Relaxed structures: Cmce Ga(111) on F-43m BeSe(110)

3 cells of Ga(111) on 4 of BeSe(110), with [10-1] along [1-1-2]; the film is strained by +0.9% and −4.2% in the plane and +1.5% along its normal. The learned potential PET-MAD placed the film on the substrate, for up to three pairs of terminations. DFT then relaxed up to 6 Å on each side of the interface, with the rest of the substrate held and the rest of the film rigid, and the same atoms of each slab alone.

The interface (Be40Ga48Se40), relaxed in r2SCAN+rVV10:
128
Lattice="3.6455 5.1555 0 -10.9365 5.1555 0 0 0 43.2" pbc="T T F"
Se 0.002 1.208 7.198
Se -7.289 6.363 7.198
Se -3.643 6.363 7.198
Se 0.002 6.363 7.198
Be -1.821 2.209 7.745
Be -9.112 7.365 7.745
Be -5.466 7.365 7.745
Be -1.821 7.365 7.745
Be 0.003 0.011 9.076
Se -5.467 3.871 9.138
Se -1.821 3.871 9.138
Se 1.824 3.871 9.138
Be -7.288 5.167 9.076
Be -3.643 5.167 9.076
Be 0.003 5.167 9.076
Se -5.467 9.027 9.138
Se 0.001 1.28 10.945
Se -7.29 6.436 10.945
Se -3.645 6.436 10.945
Se 0.001 6.436 10.945
Be -1.821 2.573 10.967
Be -9.112 7.729 10.967
Be -5.467 7.729 10.967
Be -1.821 7.729 10.967
Be 0 0 12.766
Se -5.468 3.867 12.766
Se -1.823 3.867 12.766
Se 1.823 3.867 12.766
Be -7.291 5.155 12.766
Be -3.646 5.155 12.766
Be 0 5.155 12.766
Se -5.468 9.022 12.766
Se 0 1.289 14.589
Be -5.468 2.578 14.589
Be -1.823 2.578 14.589
Be 1.823 2.578 14.589
Se -7.291 6.444 14.589
Se -3.646 6.444 14.589
Se 0 6.444 14.589
Be -5.468 7.733 14.589
Be 0 0 16.412
Se -5.468 3.867 16.412
Se -1.823 3.867 16.412
Se 1.823 3.867 16.412
Be -7.291 5.155 16.412
Be -3.646 5.155 16.412
Be 0 5.155 16.412
Se -5.468 9.022 16.412
Se 0 1.289 18.235
Be -5.468 2.578 18.235
Be -1.823 2.578 18.235
Be 1.823 2.578 18.235
Se -7.291 6.444 18.235
Se -3.646 6.444 18.235
Se 0 6.444 18.235
Be -5.468 7.733 18.235
Se -1.833 3.866 20.042
Se 1.827 3.863 20.05
Be -0.007 5.148 20.034
Be -7.277 10.291 20.016
Se -5.473 3.862 20.067
Be -7.287 5.157 20.084
Be -3.658 5.161 20.055
Se -5.462 9.007 20.068
Se 0.01 1.323 21.809
Be -1.827 2.563 21.851
Se -7.287 6.423 21.946
Se -3.648 6.428 21.878
Se -0.02 6.46 21.859
Be -9.072 7.731 21.883
Be -5.475 7.693 21.899
Be -1.867 7.737 21.912
Be -7.325 10.06 23.241
Be 0.007 4.847 23.28
Be -3.619 5.078 23.638
Se -1.784 3.746 23.696
Se -5.465 3.849 23.731
Se 1.831 3.834 23.742
Se -5.487 9.062 23.693
Be -7.272 5.186 23.867
Ga -3.503 6.02 25.674
Ga -7.554 6.396 25.982
Ga -1.202 2.448 26.123
Ga -6.275 8.633 26.103
Ga -5.328 3.085 26.273
Ga 1.018 5.306 26.609
Ga 1.282 2.398 26.719
Ga -7.5 3.974 26.918
Ga -1.342 5.759 26.919
Ga -0.145 0.179 27.193
Ga -3.004 3.725 27.238
Ga -5.106 6.731 27.348
Ga -7.118 5.811 28.731
Ga 1.572 4.026 28.823
Ga -4.54 2.327 28.945
Ga 0.178 1.831 29.257
Ga -2.293 5.289 29.388
Ga -4.74 8.679 29.377
Ga -2.073 2.677 29.702
Ga -4.572 6.084 29.809
Ga -6.967 9.554 29.773
Ga -5.878 3.88 30.29
Ga 0.298 5.535 30.328
Ga -8.253 7.276 30.333
Ga 0.725 1.055 31.8
Ga -1.705 4.492 31.8
Ga -4.135 7.929 31.8
Ga -3.101 2.264 32.227
Ga -5.531 5.701 32.227
Ga -7.962 9.138 32.227
Ga -5.329 3.084 32.893
Ga 0.746 4.803 32.893
Ga -7.76 6.521 32.893
Ga -0.582 2.571 33.227
Ga -9.088 4.29 33.227
Ga -3.012 6.008 33.227
Ga -2.567 1.521 34.697
Ga -4.997 4.958 34.697
Ga -7.427 8.395 34.697
Ga -0.267 4.192 35.484
Ga -8.773 5.91 35.484
Ga -2.698 7.629 35.484
Ga -0.102 1.679 35.712
Ga -2.532 5.115 35.712
Ga -4.962 8.552 35.712
Ga -3.972 3.011 36.016
Ga 2.104 4.729 36.016
Ga -6.402 6.448 36.016

The strained slab of Cmce Ga(111) alone (Ga48), relaxed in r2SCAN+rVV10:
48
Lattice="3.6455 5.1555 0 -10.9365 5.1555 0 0 0 24" pbc="T T F"
Ga -6.106 8.562 6.65
Ga -1.145 1.717 7.614
Ga 0.906 4.913 7.634
Ga -3.798 5.366 7.617
Ga -7.503 6.624 7.554
Ga -5.206 3.234 7.727
Ga 1.188 2.396 7.808
Ga -7.558 4.094 7.81
Ga -1.373 5.83 7.897
Ga -7.381 9.828 8.509
Ga -2.668 3.336 8.639
Ga -5.215 7.086 8.702
Ga 1.485 3.955 10.103
Ga -7.043 5.712 10.069
Ga -4.585 2.254 10.151
Ga 0.157 1.708 10.416
Ga -2.283 5.196 10.544
Ga -4.69 8.717 10.653
Ga -4.524 6.066 11.048
Ga -2.052 2.589 11.104
Ga -6.986 9.493 11.114
Ga -5.839 3.816 11.599
Ga 0.229 5.489 11.586
Ga -8.304 7.214 11.592
Ga -1.715 4.425 13.09
Ga -10.221 6.144 13.09
Ga -4.146 7.862 13.09
Ga -3.111 2.198 13.516
Ga -5.542 5.635 13.516
Ga -7.972 9.072 13.516
Ga -5.339 3.018 14.183
Ga 0.736 4.736 14.183
Ga -7.77 6.455 14.183
Ga -0.592 2.505 14.516
Ga -3.022 5.942 14.516
Ga -5.453 9.379 14.516
Ga -2.577 1.454 15.987
Ga -5.007 4.891 15.987
Ga -7.437 8.328 15.987
Ga -0.277 4.125 16.773
Ga -8.784 5.844 16.773
Ga -2.708 7.562 16.773
Ga -0.112 1.612 17.002
Ga -2.542 5.049 17.002
Ga -4.972 8.486 17.002
Ga -3.982 2.944 17.306
Ga 2.094 4.663 17.306
Ga -6.412 6.381 17.306
